Relaxed point defects in AsBeC26Al35 (Cm)

Each is one defect in a periodic cell, named by the atoms that it adds and removes. Nearby atoms may have rearranged, and its site needn't be the most stable one. Unless it was free, the lattice is the bulk crystal's, which may come from another functional.

One interstitial H atom (Al105As3Be3C78H, charge +1), loosely relaxed in r2SCAN:
190
Lattice="0 10.061 0 7.7138 0 -8.332 -10.7952 5.0305 -16.6506" pbc="T T T"
C -5.005 5.025 -22.069
C -5.005 8.383 -22.069
C -4.999 11.734 -22.077
C -2.022 6.704 -22.019
C -2.02 10.056 -22.018
C -2.02 13.414 -22.017
Al -3.04 5.028 -21.771
Al -3.04 8.381 -21.773
Al -3.037 11.735 -21.772
Al -5.968 6.704 -21.725
Al -5.968 10.063 -21.72
Al -5.967 13.406 -21.719
Al -4.971 5.028 -19.92
Al -2.053 6.704 -19.91
Al -4.971 8.381 -19.92
Al -2.051 10.057 -19.911
Al -4.966 11.735 -19.918
Al -2.052 13.413 -19.909
C -3.035 5.028 -19.576
C -5.957 6.705 -19.573
C -3.034 8.381 -19.577
C -5.951 10.059 -19.571
C -3.031 11.735 -19.575
C -5.951 13.411 -19.571
C -0.105 6.705 -19.548
C -0.104 10.058 -19.549
C -0.105 13.413 -19.548
Al -8.559 5.025 -17.725
Al -2.98 5.027 -17.655
Al -5.827 6.705 -17.652
Al -8.56 8.386 -17.725
Al -2.979 8.381 -17.655
Al -5.825 10.057 -17.651
Al -8.554 11.735 -17.723
Al -2.977 11.735 -17.654
Al -5.825 13.413 -17.651
Al -0.094 3.35 -17.631
Al -0.097 6.704 -17.632
Al -0.092 10.058 -17.632
C -2.009 3.351 -16.652
C -4.874 5.029 -16.652
C -7.709 6.705 -16.657
C -2.009 6.705 -16.654
C -4.874 8.381 -16.652
C -7.706 10.055 -16.653
C -2.009 10.059 -16.653
C -4.875 11.735 -16.652
C -7.706 13.415 -16.653
C 0.876 5.026 -16.648
C 0.876 8.383 -16.648
C 0.876 11.735 -16.647
Al 1.847 3.349 -15.652
Al -1.045 5.029 -15.651
Al 1.838 6.706 -15.654
Al -1.045 8.383 -15.651
Al 1.847 10.061 -15.653
Al -1.043 11.736 -15.651
Al -6.738 5.028 -15.631
Al -9.525 6.705 -15.57
Al -3.901 6.705 -15.645
Al -6.738 8.382 -15.632
Al -9.524 10.059 -15.569
Al -3.902 10.059 -15.646
Al -6.736 11.735 -15.631
Al -9.524 13.411 -15.568
Al -3.903 13.412 -15.645
C 1.846 3.346 -13.736
C -3.95 3.35 -13.727
C -6.841 5.029 -13.718
C -1.058 5.025 -13.734
C -3.947 6.705 -13.727
C 1.827 6.706 -13.741
C -6.841 8.381 -13.718
C -1.058 8.386 -13.734
C -3.95 10.059 -13.727
C 1.846 10.065 -13.737
C -6.843 11.735 -13.719
C -1.058 11.736 -13.733
Al -2.017 3.351 -13.388
Al 3.782 3.352 -13.4
Al -4.904 5.029 -13.37
Al 0.875 5.024 -13.403
Al -2.012 6.706 -13.388
Al 3.76 6.707 -13.414
Al -4.904 8.381 -13.371
Al 0.875 8.388 -13.403
Al -2.017 10.061 -13.387
Al 3.782 10.059 -13.4
Al -4.906 11.735 -13.371
Al 0.873 11.736 -13.403
Al -7.792 6.705 -13.333
Al -7.792 10.058 -13.333
Al -7.791 13.413 -13.331
Al 4.728 1.675 -11.575
Al 1.834 3.347 -11.588
Al -3.946 3.35 -11.556
Al -1.057 5.026 -11.572
Al 4.717 5.041 -11.601
Al -3.943 6.705 -11.557
Al 1.819 6.706 -11.592
Al -1.057 8.386 -11.573
Al 4.718 8.371 -11.6
Al -3.946 10.06 -11.557
Al 1.833 10.066 -11.588
Al -1.058 11.737 -11.572
Al -6.842 5.029 -11.531
Al -6.842 8.381 -11.531
Al -6.843 11.735 -11.53
C 3.775 3.35 -11.252
C 3.744 6.706 -11.263
C 3.775 10.062 -11.252
C -2.018 3.35 -11.226
C -4.909 5.028 -11.221
C 0.874 5.024 -11.24
C -2.012 6.706 -11.231
C -4.908 8.382 -11.222
C 0.874 8.388 -11.241
C -2.018 10.062 -11.227
C -4.911 11.735 -11.22
C 0.872 11.737 -11.233
Be 6.286 5.021 -9.527
Be 6.295 8.386 -9.528
Be 6.2 1.674 -9.381
Al 3.696 6.707 -9.356
Al 0.832 1.676 -9.312
Al -2.028 3.351 -9.306
Al 3.689 3.366 -9.343
Al -4.91 5.031 -9.301
Al 0.838 5.029 -9.322
Al -2.027 6.706 -9.312
Al -4.909 8.38 -9.301
Al 0.838 8.383 -9.323
Al 3.69 10.044 -9.343
Al -2.026 10.061 -9.307
Al -4.899 11.735 -9.299
C 4.638 1.675 -8.354
C 4.658 5.03 -8.372
C 4.658 8.38 -8.371
C -3.945 3.344 -8.305
C 1.799 3.356 -8.32
C -1.068 5.027 -8.317
C -3.951 6.706 -8.319
C 1.803 6.706 -8.333
C -1.067 8.384 -8.318
C -3.943 10.065 -8.305
C 1.8 10.056 -8.321
C -1.062 11.736 -8.295
Al 2.776 1.674 -7.355
Al 2.778 5.041 -7.351
Al 2.778 8.37 -7.351
Al -0.094 3.373 -7.308
Al 5.514 3.37 -7.319
Al -2.976 5.03 -7.321
Al -0.092 6.705 -7.32
Al 5.526 6.704 -7.336
Al -2.974 8.382 -7.322
Al -0.093 10.037 -7.309
Al 5.517 10.036 -7.32
Al -2.956 11.736 -7.3
C -2.927 1.675 -5.362
C 2.877 1.675 -5.435
C -0.05 3.372 -5.376
C -2.979 5.032 -5.41
C 2.879 5.034 -5.43
C -0.052 6.704 -5.406
C -2.977 8.38 -5.41
C 2.88 8.376 -5.431
C -0.05 10.039 -5.377
Al -0.98 1.675 -5.074
Al 1.897 3.356 -5.093
Al 1.87 6.705 -5.073
Al 1.898 10.054 -5.093
Al -1.044 5.063 -5.028
Al -1.043 8.346 -5.027
Al 2.898 1.675 -3.322
Al 2.903 5.032 -3.315
Al 2.903 8.378 -3.315
Al -0.043 3.452 -3.214
Al -0.041 9.958 -3.216
Al -0.059 6.705 -3.085
C 1.93 3.352 -2.957
C 1.935 6.705 -2.951
C 1.931 10.058 -2.957
C -1.085 5.046 -2.885
C -1.084 8.365 -2.886
C -1.009 1.674 -2.826
H -0.065 1.675 -2.25
As -0.032 3.35 -0.106
As -0.013 6.703 -0.11
As -0.029 10.059 -0.108

One interstitial H atom (Al105As3Be3C78H, charge -1), loosely relaxed in r2SCAN:
190
Lattice="0 10.061 0 7.7138 0 -8.332 -10.7952 5.0305 -16.6506" pbc="T T T"
C -5.01 5.033 -22.081
C -5.01 8.382 -22.081
C -5.012 11.738 -22.081
C -2.021 6.707 -22.024
C -2.029 10.053 -22.007
C -2.029 13.421 -22.009
Al -3.041 5.028 -21.803
Al -3.042 8.386 -21.803
Al -3.046 11.738 -21.769
Al -5.981 6.708 -21.733
Al -5.979 10.061 -21.73
Al -5.979 13.416 -21.731
Al -4.97 5.032 -19.932
Al -2.059 6.707 -19.923
Al -4.97 8.383 -19.932
Al -2.06 10.056 -19.918
Al -4.974 11.739 -19.933
Al -2.06 13.419 -19.92
C -3.036 5.034 -19.572
C -5.953 6.708 -19.574
C -0.108 6.708 -19.551
C -3.036 8.38 -19.572
C -5.948 10.062 -19.585
C -3.037 11.738 -19.576
C -5.948 13.415 -19.586
C -0.106 10.06 -19.543
C -0.105 13.415 -19.546
Al -8.554 5.031 -17.726
Al -2.986 5.031 -17.655
Al -5.83 6.706 -17.652
Al -8.553 8.386 -17.724
Al -2.987 8.384 -17.654
Al -5.832 10.066 -17.661
Al -8.563 11.742 -17.741
Al -2.993 11.737 -17.657
Al -5.832 13.411 -17.661
Al -0.098 3.352 -17.634
Al -0.099 6.707 -17.635
Al -0.098 10.061 -17.631
C -2.007 3.352 -16.651
C 0.874 5.031 -16.651
C -7.697 6.707 -16.65
C 0.876 8.383 -16.65
C -7.672 10.009 -16.717
C -7.673 13.468 -16.721
C -4.863 5.033 -16.647
C -2.003 6.707 -16.649
C -4.863 8.38 -16.648
C -2.007 10.061 -16.65
C -4.88 11.738 -16.647
C 0.875 11.738 -16.65
Al 1.846 3.354 -15.658
Al -1.048 5.03 -15.656
Al -3.908 6.707 -15.651
Al 1.846 6.706 -15.658
Al -1.047 8.384 -15.656
Al -3.921 10.07 -15.653
Al 1.846 10.061 -15.657
Al -1.05 11.737 -15.656
Al -3.922 13.404 -15.653
Al -6.751 5.021 -15.645
Al -9.527 6.707 -15.583
Al -6.751 8.394 -15.645
Al -9.457 10.213 -15.563
Al -6.877 11.738 -15.615
Al -9.456 13.261 -15.563
H -8.685 11.733 -15.309
C -3.949 3.355 -13.73
C 1.831 3.353 -13.744
C -6.843 5.029 -13.721
C -1.062 5.031 -13.738
C -3.952 6.707 -13.729
C 1.831 6.707 -13.744
C -6.844 8.386 -13.721
C -1.061 8.383 -13.738
C -3.948 10.059 -13.731
C 1.832 10.062 -13.744
C -6.817 11.737 -13.682
C -1.063 11.738 -13.738
Al -2.019 3.355 -13.394
Al 3.773 3.352 -13.404
Al -4.909 5.029 -13.38
Al 0.872 5.03 -13.404
Al -2.019 6.708 -13.392
Al 3.772 6.708 -13.406
Al -4.91 8.385 -13.38
Al 0.872 8.385 -13.404
Al -2.018 10.06 -13.393
Al 3.773 10.064 -13.403
Al -4.899 11.737 -13.377
Al 0.87 11.738 -13.405
Al -7.795 6.707 -13.344
Al -7.796 10.065 -13.32
Al -7.796 13.411 -13.324
Al 4.727 1.677 -11.583
Al -3.948 3.354 -11.56
Al 1.824 3.353 -11.589
Al -1.061 5.03 -11.575
Al 4.721 5.03 -11.596
Al -3.95 6.707 -11.564
Al 1.824 6.708 -11.589
Al -1.062 8.384 -11.575
Al 4.721 8.386 -11.595
Al -3.949 10.06 -11.56
Al 1.824 10.062 -11.588
Al -1.063 11.738 -11.575
Al -6.846 5.033 -11.537
Al -6.846 8.383 -11.537
Al -6.833 11.737 -11.539
C 3.749 3.353 -11.262
C 3.75 6.708 -11.262
C 3.749 10.063 -11.261
C -2.02 3.355 -11.236
C -4.912 5.031 -11.226
C 0.865 5.03 -11.243
C -2.021 6.707 -11.237
C -4.912 8.383 -11.226
C 0.864 8.384 -11.243
C -2.021 10.06 -11.236
C -4.901 11.738 -11.214
C 0.863 11.738 -11.243
Be 6.339 1.677 -9.503
Be 6.307 5.044 -9.532
Be 6.307 8.372 -9.532
Al 3.7 3.354 -9.351
Al 3.696 6.708 -9.35
Al 3.7 10.061 -9.35
Al 0.834 1.677 -9.32
Al -2.029 3.353 -9.314
Al -4.907 5.03 -9.303
Al 0.833 5.03 -9.319
Al -2.028 6.707 -9.314
Al -4.906 8.383 -9.304
Al 0.832 8.385 -9.319
Al -2.028 10.061 -9.314
Al -4.899 11.737 -9.298
C 4.652 1.677 -8.367
C 4.638 5.026 -8.37
C 4.639 8.388 -8.371
C -3.952 3.354 -8.32
C 1.789 3.351 -8.336
C -1.078 5.03 -8.332
C -3.954 6.707 -8.325
C 1.789 6.708 -8.336
C -1.079 8.384 -8.332
C -3.953 10.059 -8.321
C 1.79 10.063 -8.337
C -1.079 11.738 -8.333
Al 2.774 1.677 -7.351
Al 2.772 5.028 -7.353
Al 2.773 8.387 -7.353
Al -0.101 3.352 -7.307
Al 5.529 3.355 -7.345
Al -2.964 5.029 -7.316
Al -0.103 6.708 -7.306
Al 5.522 6.706 -7.341
Al -2.965 8.386 -7.316
Al -0.101 10.063 -7.308
Al 5.529 10.06 -7.346
Al -2.959 11.738 -7.313
C -2.969 1.677 -5.403
C 2.865 1.678 -5.43
C -0.065 3.352 -5.396
C -2.975 5.03 -5.408
C 2.865 5.029 -5.432
C -0.068 6.708 -5.394
C -2.975 8.385 -5.408
C 2.864 8.386 -5.432
C -0.066 10.064 -5.397
Al 1.859 3.354 -5.069
Al 1.861 6.707 -5.075
Al 1.858 10.063 -5.071
Al -1.018 1.678 -4.988
Al -1.022 5.026 -4.993
Al -1.023 8.389 -4.994
Al 2.896 1.678 -3.317
Al 2.898 5.029 -3.316
Al 2.898 8.388 -3.317
Al -0.064 3.355 -3.072
Al -0.071 6.708 -3.091
Al -0.064 10.062 -3.074
C 1.934 3.353 -2.951
C 1.933 6.709 -2.961
C 1.933 10.064 -2.954
C -1.07 1.678 -2.866
C -1.078 5.026 -2.891
C -1.078 8.391 -2.891
As -0.094 6.706 -0.207
As 0.008 3.388 -0.076
As 0.007 10.027 -0.074
